Relaxed crystal structures

Pr2NiIr (P21/m), relaxed in r2SCAN:
{"group": "P2_1/m", "cell": {"a": 5.89, "b": 4.154, "c": 8.042, "beta": 110.01}, "sites": [["Pr", "2e", 0.2172, 0.25, 0.4311], ["Pr", "2e", 0.2198, 0.25, 0.9283], ["Ni", "2e", 0.639, 0.25, 0.7866], ["Ir", "2e", 0.6452, 0.25, 0.2842]]}

HfNi2Ir (P4/mmm), relaxed in r2SCAN:
{"group": "P4/mmm", "cell": {"a": 3.786, "c": 3.805}, "sites": [["Hf", "1a", 0, 0, 0], ["Ni", "2e", 0, 0.5, 0.5], ["Ir", "1c", 0.5, 0.5, 0]]}

Ho2Ni3Ir (R-3m), relaxed in r2SCAN:
{"group": "R-3m", "cell": {"a": 5, "c": 12.834}, "sites": [["Ho", "6c", 0, 0, 0.3771], ["Ni", "9d", 0.5, 0, 0.5], ["Ir", "3a", 0, 0, 0]]}

HoNiIr (Imma), relaxed in r2SCAN:
{"group": "Imma", "cell": {"a": 5.355, "b": 4.986, "c": 7.251}, "sites": [["Ho", "4e", 0, 0.25, 0.6282], ["Ni", "4a", 0, 0, 0], ["Ir", "4c", 0.25, 0.25, 0.25]]}

Zr4Ni3Ir (Pmm2), relaxed in r2SCAN:
{"group": "Pmm2", "cell": {"a": 3.309, "b": 4.125, "c": 10.019}, "sites": [["Zr", "1a", 0, 0, 0], ["Zr", "1b", 0, 0.5, 0.2855], ["Zr", "1c", 0.5, 0, 0.5041], ["Zr", "1d", 0.5, 0.5, 0.7781], ["Ni", "1a", 0, 0, 0.7214], ["Ni", "1b", 0, 0.5, 0.5603], ["Ni", "1c", 0.5, 0, 0.2368], ["Ir", "1d", 0.5, 0.5, 0.0557]]}

Zr4Ni3Ir (Pmm2), relaxed in LDA:
{"group": "Pmm2", "cell": {"a": 3.271, "b": 4.061, "c": 9.805}, "sites": [["Zr", "1a", 0, 0, 0], ["Zr", "1b", 0, 0.5, 0.2878], ["Zr", "1c", 0.5, 0, 0.505], ["Zr", "1d", 0.5, 0.5, 0.7786], ["Ni", "1a", 0, 0, 0.7222], ["Ni", "1b", 0, 0.5, 0.5614], ["Ni", "1c", 0.5, 0, 0.238], ["Ir", "1d", 0.5, 0.5, 0.0568]]}

SrNiIr (Imma), relaxed in r2SCAN:
{"group": "Imma", "cell": {"a": 5.251, "b": 5.389, "c": 7.565}, "sites": [["Sr", "4e", 0, 0.25, 0.6231], ["Ni", "4a", 0, 0, 0], ["Ir", "4c", 0.25, 0.25, 0.25]]}
